Relaxed point defects in La2MoO6 (I41/acd)

Each is one defect in a periodic cell, named by the atoms that it adds and removes. Nearby atoms may have rearranged, and its site needn't be the most stable one. Unless it was free, the lattice is the bulk crystal's, which may come from another functional.

One O vacancy (La32Mo16O95, charge +2), loosely relaxed in r2SCAN:
143
Lattice="0 11.6004 0 11.6004 0 0 -2.9001 -2.9001 -16.0574" pbc="T T T"
O -1.456 2.871 -16.055
O 1.454 5.83 -16.053
O -1.455 -0.033 -16.049
O 7.246 0.029 -16.049
O -1.45 5.776 -16.048
O -1.448 8.67 -16.045
La 2.9 -1.454 -14.83
La 8.696 -1.448 -14.818
La -0.005 1.45 -14.828
La 5.791 1.452 -14.832
La 2.906 4.341 -14.832
La 8.696 4.359 -14.827
La 0.005 7.247 -14.822
La 5.81 7.244 -14.826
O 0.939 -0.517 -13.17
O 6.727 -0.479 -13.155
O -1.952 0.495 -13.15
O 3.857 0.464 -13.172
O 1.916 2.392 -13.171
O 7.72 2.448 -13.175
O -0.989 3.35 -13.166
O 4.841 3.392 -13.164
O 0.987 5.264 -13.161
O 6.792 5.328 -13.173
O 3.903 6.282 -13.177
O 1.937 8.195 -13.158
O 4.797 9.161 -13.165
O -1.879 6.328 -13.102
O 7.769 8.26 -13.105
O -1.02 9.14 -13.094
Mo -0.015 -1.465 -12.015
Mo 5.745 -1.443 -12.039
Mo 2.885 1.426 -12.037
Mo 8.689 1.486 -12.042
Mo 0.017 4.289 -12.043
Mo 5.824 4.361 -12.046
Mo 2.934 7.244 -12.048
Mo 8.762 7.311 -11.983
O -0.974 -0.469 -10.888
O 4.774 -0.469 -10.902
O 1.916 0.449 -10.894
O 7.703 0.5 -10.91
O -1.935 2.431 -10.89
O 3.863 2.41 -10.918
O 0.981 3.308 -10.905
O 6.798 3.394 -10.899
O -0.924 5.276 -10.886
O 4.862 5.344 -10.907
O 1.953 6.249 -10.916
O 7.769 6.307 -10.907
O 3.873 8.221 -10.891
O 0.978 9.163 -10.896
O 6.723 9.208 -10.879
O -1.905 8.248 -10.738
La 8.588 -1.321 -9.396
La 0.129 7.136 -9.417
La 2.895 -1.442 -9.259
La 0.018 1.435 -9.258
La 5.781 1.477 -9.288
La 2.936 4.32 -9.293
La 8.702 4.363 -9.27
La 5.817 7.242 -9.271
O 7.207 0.01 -8.063
O 1.435 5.785 -8.079
O 10.126 5.999 -8.059
O 10.123 -0.202 -7.996
O 1.433 0.013 -7.977
O 4.318 -0.008 -8.024
O -1.408 2.899 -8.028
O 1.488 2.9 -8.028
O 4.392 2.9 -8.027
O 7.305 2.898 -8.026
O 4.317 5.806 -8.034
O 7.206 5.788 -7.993
O 1.297 8.697 -8.026
O 4.395 8.698 -8.027
O 7.487 8.701 -8.028
La 8.703 1.437 -6.785
La 2.934 1.476 -6.768
La 5.783 4.323 -6.771
La 0.017 4.362 -6.799
La 2.895 7.238 -6.797
La 5.814 10.155 -6.786
La 8.585 7.119 -6.666
La 0.129 10.261 -6.643
O 9.696 9.151 -5.322
O 4.855 0.449 -5.155
O -0.925 0.521 -5.165
O 6.79 2.4 -5.157
O 0.979 2.49 -5.152
O 9.668 3.369 -5.168
O 1.909 5.348 -5.159
O 4.771 6.266 -5.154
O 10.621 6.266 -5.17
O 0.974 8.235 -5.155
O 6.72 8.188 -5.181
O 3.868 9.177 -5.166
O 7.773 -0.509 -5.149
O 1.948 -0.45 -5.138
O 3.857 3.388 -5.142
O 7.705 5.298 -5.146
Mo 8.766 10.087 -4.072
Mo 5.815 1.433 -4.013
Mo 0.015 1.512 -4.011
Mo 8.695 4.316 -4.014
Mo 2.878 4.368 -4.02
Mo 5.742 7.242 -4.02
Mo -0.022 7.263 -4.041
Mo 2.933 10.156 -4.008
O 10.573 8.262 -2.965
O 7.767 9.138 -2.958
O 3.904 -0.479 -2.884
O 9.721 -0.531 -2.947
O 0.983 0.537 -2.891
O 6.787 0.47 -2.887
O 4.834 2.406 -2.897
O 10.608 2.451 -2.889
O 1.91 3.404 -2.883
O 7.725 3.353 -2.885
O 3.851 5.331 -2.888
O 9.652 5.308 -2.904
O 0.932 6.318 -2.883
O 6.725 6.278 -2.904
O 4.794 8.237 -2.893
O 1.937 9.208 -2.893
La 8.699 1.443 -1.228
La 2.901 1.454 -1.224
La 5.791 4.344 -1.234
La -0.006 4.352 -1.22
La 8.698 7.248 -1.242
La 2.894 7.25 -1.226
La 5.807 10.149 -1.227
La 0.007 10.157 -1.232
O 4.354 0.028 0.001
O 10.158 0.027 0.002
O 4.347 2.931 0
O 7.248 2.859 -0.008
O 4.347 5.831 -0.001
O 7.248 5.764 -0.014
O 10.148 5.84 -0.002
O 7.261 8.666 -0.011
O 10.155 8.734 -0.02
O 7.259 11.56 0.001

One La vacancy (La31Mo16O96, charge -3), loosely relaxed in r2SCAN:
143
Lattice="0 11.6004 0 11.6004 0 0 -2.9001 -2.9001 -16.0574" pbc="T T T"
O 7.254 0.047 -16.053
O -1.452 8.656 -16.053
O 7.247 -2.852 -16.037
O 4.351 2.861 -16.05
O 1.446 5.837 -16.05
O 4.347 5.762 -16.037
La 2.902 -1.451 -14.837
La 8.702 -1.448 -14.765
La 0.001 1.435 -14.811
La 5.815 1.455 -14.812
La 2.898 4.349 -14.807
La 8.702 4.352 -14.839
La -0.012 7.248 -14.811
La 5.8 7.266 -14.808
O -0.93 -2.322 -13.238
O 6.73 -0.578 -13.237
O 1.113 -0.481 -13.245
O -2.03 0.53 -13.237
O 3.95 0.489 -13.188
O 1.951 2.399 -13.212
O 7.711 2.555 -13.247
O -0.967 3.317 -13.194
O 4.836 3.405 -13.206
O 0.966 5.294 -13.204
O 6.769 5.381 -13.192
O -1.906 6.145 -13.248
O 3.846 6.301 -13.202
O 1.849 8.213 -13.19
O 7.838 8.172 -13.231
O 4.688 9.179 -13.246
Mo 5.696 -1.477 -12.09
Mo 0.106 -1.426 -12.089
Mo 2.934 1.444 -12.065
Mo 8.662 1.553 -12.087
Mo -0.008 4.32 -12.065
Mo 5.81 4.377 -12.064
Mo 8.747 7.148 -12.087
Mo 2.862 7.26 -12.062
O -0.791 -0.332 -11.088
O 7.581 0.65 -11.076
O -1.77 8.05 -11.075
O 6.592 9.03 -11.087
O 0.989 3.37 -10.953
O 4.805 -0.487 -10.895
O 1.978 0.47 -10.942
O 3.872 2.448 -10.946
O -1.947 2.454 -10.904
O 6.776 3.414 -10.938
O -0.973 5.283 -10.938
O 4.818 5.328 -10.948
O 7.755 6.248 -10.903
O 1.928 6.254 -10.941
O 3.823 8.233 -10.942
O 0.999 9.185 -10.895
La 2.901 -1.45 -9.268
La 2.903 4.35 -9.27
La 8.702 4.351 -9.268
La -0.056 1.402 -9.25
La 5.841 1.398 -9.236
La -0.037 7.299 -9.235
La 5.86 7.3 -9.245
O 1.453 -0.002 -8.054
O 4.347 8.703 -8.052
O 4.289 -0.002 -8.038
O -1.416 2.931 -8.047
O 1.485 2.905 -8.048
O 4.38 2.901 -8.044
O 7.289 2.933 -8.045
O 1.424 5.798 -8.041
O 4.317 5.797 -8.047
O 7.217 5.767 -8.047
O 10.113 5.768 -8.045
O 1.513 8.703 -8.036
O -1.334 0.129 -7.873
O 7.137 8.573 -7.872
O 7.068 0.169 -7.816
O -1.265 8.53 -7.813
La 2.895 1.433 -6.837
La 8.706 1.397 -6.827
La 5.817 4.349 -6.836
La -0.018 4.352 -6.837
La 2.906 7.268 -6.833
La 8.694 7.304 -6.828
La 5.854 10.141 -6.828
La -0.052 10.16 -6.825
O 0.956 2.42 -5.164
O 4.842 6.282 -5.161
O 1.934 -0.466 -5.124
O 7.732 -0.472 -5.068
O 4.809 0.498 -5.116
O 6.747 2.452 -5.119
O 3.861 3.377 -5.148
O 9.67 3.378 -5.122
O 1.936 5.324 -5.142
O 7.726 5.325 -5.12
O 10.654 6.253 -5.118
O 0.989 8.205 -5.113
O 3.865 9.172 -5.121
O 9.664 9.179 -5.065
O 10.622 0.466 -5.033
O 6.775 8.238 -5.031
Mo 0.017 1.471 -3.988
Mo 5.781 1.473 -4.002
Mo 2.9 4.348 -4.019
Mo 8.698 4.351 -4.003
Mo 0.019 7.23 -3.998
Mo 5.782 7.232 -3.985
Mo 2.899 10.154 -4.004
Mo 8.697 10.155 -3.953
O 3.882 -0.489 -2.863
O 0.998 0.502 -2.853
O 6.749 0.511 -2.852
O 4.796 2.447 -2.872
O 10.64 2.444 -2.851
O 1.915 3.374 -2.891
O 7.729 3.378 -2.861
O 3.884 5.322 -2.89
O 9.669 5.325 -2.867
O 1.002 6.257 -2.865
O 4.799 8.2 -2.85
O 1.916 9.194 -2.867
O 9.669 -0.483 -2.804
O 6.761 6.263 -2.847
O 10.647 8.191 -2.849
O 7.726 9.192 -2.803
La 2.894 1.446 -1.231
La 8.71 1.457 -1.227
La 0.002 4.345 -1.231
La 5.804 4.35 -1.235
La 2.9 7.248 -1.237
La 8.694 7.254 -1.228
La 5.797 10.147 -1.231
La -0.003 10.162 -1.228
O 4.347 0.033 -0.006
O 1.457 2.859 -0.001
O 4.345 2.944 -0.027
O 7.253 2.87 -0.004
O 1.458 5.756 -0.003
O 4.349 5.834 -0.002
O 10.148 5.838 -0.029
O 1.454 8.665 -0.032
O 10.142 8.748 -0.003
O 7.258 11.555 -0.03

One La vacancy (La31Mo16O96, charge -2, atomic moments summing to 0.8 μB), relaxed in r2SCAN:
143
Lattice="0 11.6004 0 11.6004 0 0 -2.9001 -2.9001 -16.0574" pbc="T T T"
O -1.443 -0.04 -16.053
O 1.449 2.933 -16.052
O -1.453 8.658 -16.051
O 7.247 -2.855 -16.036
O 7.255 0.045 -16.049
O 4.352 2.863 -16.046
O 1.448 5.835 -16.046
O 4.348 5.762 -16.037
La 2.902 -1.451 -14.84
La 8.702 -1.449 -14.764
La 0.001 1.433 -14.813
La 5.817 1.454 -14.813
La 2.899 4.349 -14.806
La 8.701 4.352 -14.843
La -0.016 7.248 -14.815
La 5.8 7.266 -14.811
O -0.919 -2.312 -13.229
O 6.72 -0.589 -13.226
O 1.125 -0.472 -13.23
O -2.038 0.54 -13.226
O 3.954 0.474 -13.18
O 1.962 2.387 -13.199
O 7.704 2.568 -13.234
O -0.982 3.312 -13.187
O 4.849 3.417 -13.195
O 0.953 5.283 -13.194
O 6.785 5.388 -13.185
O -1.899 6.132 -13.234
O 3.836 6.312 -13.192
O 1.845 8.227 -13.182
O 7.845 8.162 -13.223
O 4.676 9.171 -13.231
Mo 5.684 -1.48 -12.08
Mo 0.117 -1.423 -12.081
Mo 2.937 1.424 -12.058
Mo 8.66 1.566 -12.08
Mo -0.027 4.318 -12.06
Mo 5.829 4.381 -12.06
Mo 8.747 7.135 -12.08
Mo 2.861 7.278 -12.056
O -0.782 -0.327 -11.08
O 7.576 0.661 -11.074
O -1.768 8.041 -11.074
O 6.582 9.024 -11.08
O 0.974 3.361 -10.951
O 4.799 -0.485 -10.878
O 1.978 0.464 -10.917
O 3.88 2.434 -10.945
O -1.945 2.461 -10.887
O 6.781 3.416 -10.915
O -0.977 5.284 -10.914
O 4.83 5.336 -10.948
O 7.751 6.241 -10.886
O 1.92 6.267 -10.941
O 3.823 8.236 -10.916
O 1.005 9.183 -10.879
La 2.901 -1.451 -9.258
La -0.039 1.421 -9.28
La 5.827 1.415 -9.265
La 2.9 4.35 -9.29
La 8.701 4.351 -9.261
La -0.028 7.29 -9.265
La 5.839 7.279 -9.281
O 1.484 2.904 -8.063
O 4.38 2.903 -8.057
O 1.42 5.8 -8.056
O 4.316 5.798 -8.063
O 1.426 0.003 -8.04
O 4.3 0.003 -8.027
O -1.41 2.906 -8.031
O 7.284 2.923 -8.034
O 7.212 5.797 -8.031
O 10.117 5.78 -8.033
O 1.5 8.698 -8.023
O 4.376 8.697 -8.038
O -1.382 0.084 -7.887
O 7.185 8.619 -7.89
O 7.11 0.128 -7.85
O -1.308 8.575 -7.844
La 2.895 1.446 -6.832
La 8.693 1.427 -6.796
La -0.005 4.351 -6.83
La 5.806 4.351 -6.83
La 2.907 7.256 -6.829
La 8.709 7.277 -6.796
La -0.025 10.149 -6.794
La 5.827 10.155 -6.797
O 0.964 2.427 -5.167
O 3.861 3.377 -5.156
O 1.935 5.324 -5.151
O 4.835 6.275 -5.165
O 1.935 -0.466 -5.133
O 7.73 -0.469 -5.083
O 4.814 0.493 -5.125
O 10.629 0.473 -5.066
O 6.751 2.448 -5.128
O 9.67 3.377 -5.13
O 7.726 5.325 -5.129
O 10.65 6.258 -5.127
O 0.984 8.209 -5.123
O 6.769 8.23 -5.067
O 3.865 9.173 -5.132
O 9.667 9.178 -5.079
Mo 0.017 1.472 -3.998
Mo 5.784 1.47 -4.004
Mo 2.899 4.348 -4.022
Mo 8.698 4.35 -4.007
Mo 0.017 7.233 -4.001
Mo 5.781 7.231 -3.997
Mo 2.9 10.154 -4.008
Mo 8.698 10.156 -3.966
O 3.881 -0.488 -2.87
O 0.995 0.501 -2.864
O 6.752 0.509 -2.859
O 4.799 2.444 -2.879
O 10.64 2.44 -2.863
O 1.918 3.376 -2.894
O 7.728 3.379 -2.868
O 3.881 5.32 -2.894
O 9.67 5.322 -2.875
O 1 6.26 -2.873
O 6.76 6.265 -2.86
O 4.803 8.2 -2.863
O 10.646 8.194 -2.857
O 1.918 9.193 -2.875
O 9.672 -0.48 -2.823
O 7.725 9.189 -2.825
La 2.892 1.445 -1.227
La 8.713 1.456 -1.226
La 0.003 4.341 -1.227
La 5.803 4.352 -1.23
La 2.904 7.247 -1.232
La 8.693 7.251 -1.231
La 5.798 10.144 -1.23
La -0.004 10.164 -1.227
O 4.347 0.029 -0.007
O 4.345 2.941 -0.026
O 7.255 2.871 -0.005
O 1.459 5.757 -0.005
O 10.148 5.835 -0.031
O 1.453 8.666 -0.033
O 10.14 8.745 -0.007
O 7.258 11.556 -0.029

One Mo vacancy (La32Mo15O96, charge -6), loosely relaxed in r2SCAN:
143
Lattice="0 11.6004 0 11.6004 0 0 -2.9001 -2.9001 -16.0574" pbc="T T T"
O 7.244 -2.853 -15.957
O 4.356 5.755 -15.955
La 2.929 -1.481 -14.922
La 8.731 -1.422 -14.888
La -0.001 1.448 -14.912
La 5.803 1.454 -14.92
La 2.871 4.324 -14.88
La 8.671 4.38 -14.927
La -0.001 7.249 -14.92
La 5.801 7.252 -14.817
O 1.023 -0.479 -13.194
O 6.741 -0.496 -13.193
O -1.917 0.521 -13.193
O 3.886 0.477 -13.183
O 1.919 2.395 -13.169
O 7.729 2.458 -13.207
O -0.997 3.355 -13.188
O 4.839 3.398 -13.164
O 0.956 5.291 -13.159
O 6.799 5.332 -13.15
O -1.911 6.236 -13.211
O 1.912 8.22 -13.192
O -0.933 9.201 -13.19
O 4.781 9.184 -13.159
O 3.865 6.294 -13.103
O 7.749 8.183 -13.128
Mo 0.059 -1.457 -12.06
Mo 8.719 1.509 -12.07
Mo 5.759 -1.427 -12.045
Mo 2.895 1.421 -12.044
Mo -0.039 4.332 -12.044
Mo 5.824 4.345 -12.029
Mo 8.725 7.183 -12.042
Mo 2.878 7.284 -12.019
O 7.751 0.507 -10.981
O -1.898 8.185 -10.957
O -0.925 -0.482 -10.948
O 4.812 -0.44 -10.904
O 1.928 0.45 -10.909
O 3.845 2.416 -10.917
O -1.919 2.456 -10.902
O 6.788 3.346 -10.913
O 0.938 3.375 -10.911
O -0.997 5.328 -10.917
O 4.865 5.298 -10.88
O 7.75 6.247 -10.876
O 1.923 6.288 -10.895
O 3.856 8.246 -10.884
O 1.009 9.158 -10.915
O 6.732 9.201 -10.924
La 8.704 -1.451 -9.283
La 2.902 -1.451 -9.161
La -0.029 1.421 -9.178
La 5.775 1.478 -9.196
La 8.7 4.349 -9.161
La 2.899 4.35 -9.182
La 0.025 7.221 -9.193
La 5.833 7.28 -9.172
O 7.211 -0.012 -8.134
O -1.407 8.713 -8.126
O 1.402 -0.008 -7.998
O 4.297 0.033 -7.991
O 10.077 -0.027 -8.035
O -1.41 2.895 -8.001
O 1.476 2.886 -8.004
O 4.365 2.927 -7.984
O 7.261 2.908 -7.989
O 1.434 5.769 -7.977
O 4.321 5.817 -8.001
O 7.211 5.804 -7.997
O 10.138 5.79 -7.991
O 1.506 8.667 -7.994
O 4.402 8.708 -7.993
O 7.331 8.725 -8.031
La 2.837 1.434 -6.682
La 8.624 1.367 -6.658
La -0.007 4.287 -6.681
La 5.805 4.413 -6.682
La 2.962 7.266 -6.678
La 8.78 7.334 -6.651
La -0.076 10.078 -6.654
La 5.88 10.22 -6.656
O 7.159 0.097 -5.297
O 10.594 0.435 -5.253
O 10.24 8.608 -5.294
O 1.904 -0.527 -5.165
O 9.607 3.345 -5.172
O 3.842 3.385 -5.163
O 1.957 5.317 -5.156
O 7.79 5.353 -5.167
O 6.806 8.264 -5.249
O 3.898 9.232 -5.165
O 4.622 0.527 -5.138
O 0.808 2.282 -5.067
O 6.705 2.634 -5.137
O -0.902 6.07 -5.139
O 4.985 6.423 -5.064
O 1.177 8.176 -5.14
Mo 5.976 1.272 -4.181
Mo -0.176 7.432 -4.182
Mo 8.699 4.348 -4.016
Mo 2.902 4.35 -4.014
Mo 2.9 10.152 -4.014
Mo -0.183 1.276 -3.848
Mo 5.978 7.428 -3.845
O 4.969 2.264 -2.963
O 0.83 6.44 -2.963
O 1.177 0.548 -2.89
O 10.673 2.63 -2.89
O 1.934 3.406 -2.871
O 7.78 3.354 -2.861
O 3.868 5.292 -2.867
O 9.62 5.346 -2.868
O 6.723 6.076 -2.886
O 4.617 8.158 -2.889
O 1.895 9.243 -2.862
O 3.902 11.06 -2.858
O 6.814 0.445 -2.779
O 10.585 8.258 -2.779
O 10.243 0.091 -2.736
O 7.152 8.612 -2.733
La 8.775 1.374 -1.373
La -0.017 4.414 -1.35
La 8.629 7.325 -1.373
La 5.878 10.075 -1.37
La -0.083 10.228 -1.374
La 2.961 1.44 -1.346
La 5.819 4.288 -1.347
La 2.839 7.258 -1.35
O 1.476 2.88 -0.052
O 4.35 0.035 -0.027
O 4.364 2.928 -0.039
O 7.264 2.856 -0.031
O 10.186 2.959 -0.028
O 7.215 5.747 -0.024
O 1.439 5.772 -0.039
O 4.326 5.819 -0.045
O 10.137 5.847 -0.04
O 1.452 8.665 -0.037
O 4.342 8.709 -0.027
O 10.122 8.777 -0.007
O 7.277 11.525 -0.009
O 1.456 11.587 -0.032

One Mo vacancy (La32Mo15O96, charge -5, atomic moments summing to 0.9 μB), loosely relaxed in r2SCAN:
143
Lattice="0 11.6004 0 11.6004 0 0 -2.9001 -2.9001 -16.0574" pbc="T T T"
O 7.245 -2.853 -15.974
O 4.355 5.756 -15.97
La 2.929 -1.48 -14.907
La 8.729 -1.426 -14.876
La 0 1.449 -14.893
La 5.803 1.454 -14.904
La 2.874 4.327 -14.87
La 8.672 4.38 -14.911
La 0 7.248 -14.907
La 5.801 7.251 -14.817
O 1.021 -0.482 -13.19
O 6.744 -0.495 -13.189
O -1.92 0.519 -13.186
O 3.888 0.472 -13.183
O 1.923 2.391 -13.167
O 7.725 2.454 -13.204
O -1.001 3.358 -13.187
O 4.84 3.397 -13.165
O 0.954 5.292 -13.16
O 6.8 5.331 -13.157
O -1.909 6.238 -13.207
O 1.911 8.224 -13.191
O -0.935 9.197 -13.186
O 4.785 9.182 -13.161
O 3.864 6.297 -13.112
O 7.749 8.182 -13.132
Mo 0.058 -1.46 -12.056
Mo 8.715 1.506 -12.065
Mo 5.76 -1.429 -12.044
Mo 2.898 1.417 -12.043
Mo -0.042 4.335 -12.044
Mo 5.827 4.344 -12.033
Mo 8.725 7.187 -12.041
Mo 2.88 7.286 -12.022
O 7.75 0.504 -10.97
O -0.926 -0.486 -10.942
O 4.812 -0.442 -10.903
O 1.929 0.447 -10.906
O 3.848 2.413 -10.917
O -1.921 2.455 -10.901
O 6.789 3.347 -10.912
O 0.935 3.376 -10.913
O -0.999 5.33 -10.914
O 4.866 5.3 -10.888
O 7.747 6.247 -10.881
O 1.925 6.289 -10.899
O -1.904 8.187 -10.948
O 3.859 8.247 -10.886
O 1.008 9.155 -10.911
O 6.735 9.2 -10.922
La 8.706 -1.452 -9.281
La 2.9 -1.451 -9.173
La -0.028 1.422 -9.195
La 5.778 1.475 -9.204
La 8.7 4.349 -9.173
La 2.9 4.351 -9.204
La 0.023 7.223 -9.2
La 5.831 7.278 -9.192
O 7.214 -0.01 -8.113
O -1.41 8.71 -8.1
O 1.398 -0.008 -8
O 4.297 0.031 -7.998
O 10.081 -0.025 -8.033
O -1.412 2.889 -8.004
O 1.478 2.885 -8.016
O 4.365 2.928 -7.991
O 7.263 2.908 -7.993
O 1.436 5.769 -7.984
O 4.323 5.815 -8.012
O 7.212 5.809 -8.001
O 10.136 5.789 -7.994
O 1.505 8.671 -7.997
O 4.405 8.708 -7.997
O 7.325 8.724 -8.031
La 2.839 1.434 -6.703
La 8.64 1.379 -6.673
La -0.006 4.285 -6.704
La 5.807 4.411 -6.703
La 2.964 7.266 -6.7
La 8.759 7.32 -6.672
La -0.066 10.097 -6.672
La 5.869 10.208 -6.675
O 7.172 0.085 -5.266
O 10.226 8.619 -5.261
O 1.902 -0.521 -5.159
O 10.579 0.421 -5.235
O 4.632 0.534 -5.161
O 6.697 2.625 -5.159
O 9.614 3.344 -5.165
O 7.784 5.355 -5.162
O -0.894 6.079 -5.164
O 1.167 8.167 -5.165
O 6.82 8.279 -5.235
O 3.898 9.226 -5.16
O 0.788 2.259 -5.083
O 3.847 3.379 -5.15
O 1.952 5.323 -5.143
O 5.007 6.445 -5.081
Mo 5.97 1.278 -4.201
Mo -0.168 7.423 -4.204
Mo 2.901 4.349 -4.01
Mo 8.699 4.348 -4.018
Mo 2.901 10.152 -4.015
Mo -0.177 1.282 -3.834
Mo 5.973 7.423 -3.834
O 1.17 0.556 -2.873
O 4.995 2.241 -2.947
O 10.681 2.623 -2.872
O 1.929 3.403 -2.876
O 7.772 3.354 -2.871
O 3.872 5.296 -2.873
O 9.627 5.349 -2.879
O 6.715 6.084 -2.87
O 0.803 6.466 -2.945
O 4.626 8.15 -2.873
O 1.893 9.236 -2.873
O 3.905 11.067 -2.868
O 10.232 0.084 -2.755
O 6.827 0.434 -2.798
O 10.571 8.271 -2.802
O 7.164 8.623 -2.757
La 8.763 1.396 -1.353
La 8.634 7.316 -1.357
La 5.87 10.083 -1.355
La -0.069 10.22 -1.358
La 2.958 1.438 -1.325
La 5.82 4.293 -1.325
La -0.02 4.408 -1.327
La 2.845 7.261 -1.326
O 4.355 0.031 -0.026
O 1.475 2.879 -0.042
O 4.363 2.926 -0.03
O 7.263 2.857 -0.026
O 10.185 2.959 -0.017
O 7.218 5.747 -0.018
O 1.439 5.773 -0.032
O 4.327 5.82 -0.035
O 10.135 5.85 -0.038
O 1.448 8.668 -0.034
O 4.343 8.712 -0.022
O 10.123 8.773 -0.017
O 7.278 11.531 -0.016
O 1.458 11.586 -0.026

One interstitial O atom (La32Mo16O97, charge -2), loosely relaxed in r2SCAN:
145
Lattice="0 11.6004 0 11.6004 0 0 -2.9001 -2.9001 -16.0574" pbc="T T T"
O 1.456 -2.884 -16.014
O 4.379 -0.049 -15.965
O 4.378 2.818 -16.044
O -1.453 5.73 -15.966
O 1.444 5.833 -16.046
O 7.278 5.796 -16.029
La 8.717 -1.478 -14.861
La 0.02 1.427 -14.86
La 2.908 -1.478 -14.775
La 5.861 1.481 -14.773
La 2.931 4.321 -14.787
La 8.65 4.284 -14.771
La 0.013 7.231 -14.767
La 5.809 7.217 -14.799
O 5.982 4.05 -13.882
O 0.961 -0.514 -13.282
O -1.756 0.31 -13.258
O 3.96 6.205 -13.317
O -0.955 9.193 -13.273
O 6.853 -0.473 -13.199
O 1.583 2.541 -13.207
O -1.006 3.304 -13.203
O 0.955 5.267 -13.237
O 7.598 8.525 -13.212
O 4.866 9.195 -13.241
O 3.78 0.844 -13.106
O -2.244 6.378 -13.102
O 2.088 8.048 -13.118
O 7.912 2.228 -13.047
O 6.526 6.197 -12.585
O 3.844 3.676 -12.506
Mo 5.469 4.658 -12.243
Mo 5.996 -1.613 -12.133
Mo -0.121 -1.33 -12.139
Mo 0.155 4.135 -12.138
Mo 8.906 1.242 -11.994
Mo 2.78 1.768 -11.98
Mo 3.062 7.097 -11.959
Mo 8.396 7.356 -11.989
O 1.824 0.543 -11.083
O 6.384 3.719 -11.057
O 9.589 8.33 -11.074
O 5.035 -0.631 -11.028
O -0.807 5.107 -11.021
O 0.83 9.308 -11.014
O -1.098 -0.34 -10.939
O 7.807 0.385 -10.887
O -1.853 2.35 -10.884
O 1.165 3.252 -10.867
O 4.468 5.726 -10.896
O 1.869 6.284 -10.92
O 3.851 8.307 -10.92
O 6.871 8.967 -10.871
O 3.767 2.174 -10.519
O 7.961 6.362 -10.544
La 2.929 -1.439 -9.368
La -0.012 7.211 -9.375
La 8.706 -1.502 -9.28
La 0.048 1.44 -9.282
La 5.805 1.434 -9.328
La 2.971 4.342 -9.325
La 8.716 4.339 -9.335
La 5.801 7.179 -9.305
O 1.491 8.687 -8.154
O 1.457 -0.024 -8.075
O 4.341 -0.028 -8.095
O -1.382 2.879 -8.05
O 7.317 2.867 -8.133
O 1.414 5.801 -8.089
O 10.135 5.766 -8.095
O -1.397 8.649 -8.084
O 4.384 8.69 -8.071
O 7.226 -0.031 -8.048
O 10.146 -0.043 -8.042
O 1.523 2.889 -7.997
O 4.445 2.876 -7.964
O 4.332 5.767 -7.99
O 7.228 5.751 -7.967
O 7.305 8.672 -7.991
La 8.722 1.425 -6.856
La 2.9 7.241 -6.866
La 0.027 10.111 -6.861
La 2.943 1.437 -6.828
La 0.033 4.336 -6.84
La 5.827 4.322 -6.785
La 8.712 7.206 -6.824
La 5.812 10.115 -6.833
O 1.944 -0.514 -5.167
O 7.761 -0.493 -5.173
O 10.631 0.424 -5.189
O 4.886 0.463 -5.163
O 0.956 2.373 -5.15
O 6.836 2.414 -5.166
O 9.678 3.347 -5.182
O 1.958 5.323 -5.189
O -0.922 6.276 -5.167
O 1.003 8.24 -5.186
O 3.863 9.138 -5.166
O 9.705 9.15 -5.174
O 3.897 3.361 -5.132
O 7.749 5.295 -5.12
O 4.822 6.235 -5.137
O 6.752 8.183 -5.142
Mo -0.016 1.396 -4.037
Mo 5.86 1.429 -4.034
Mo 8.709 4.286 -4.022
Mo 2.933 4.372 -4.035
Mo 5.787 7.217 -4.008
Mo 0.038 7.259 -4.043
Mo 2.885 10.095 -4.031
Mo 8.745 10.142 -4.044
O 9.719 -0.491 -2.908
O 0.978 0.448 -2.906
O 6.812 0.445 -2.9
O 4.876 2.374 -2.9
O 10.612 2.382 -2.912
O 7.732 3.332 -2.864
O 1.958 3.388 -2.929
O 3.899 5.318 -2.874
O 9.688 5.27 -2.919
O 1.005 6.276 -2.921
O 6.776 6.268 -2.87
O 4.818 8.208 -2.888
O 10.646 8.191 -2.896
O 1.908 9.135 -2.88
O 7.773 9.176 -2.92
O 3.866 11.07 -2.915
La 2.93 1.411 -1.253
La 0.022 4.319 -1.271
La 8.698 1.434 -1.203
La 5.833 4.324 -1.216
La 2.905 7.243 -1.195
La 8.711 7.225 -1.205
La 0.017 10.107 -1.214
La 5.809 10.127 -1.222
O 10.17 0.007 -0.055
O 1.472 2.826 -0.091
O 10.208 5.777 -0.062
O 7.245 8.648 -0.087
O 4.381 2.897 -0.036
O 10.158 2.932 -0.007
O 1.445 5.749 -0.01
O 4.375 5.813 -0.044
O 1.481 11.519 -0.031
O 7.242 11.559 -0.001
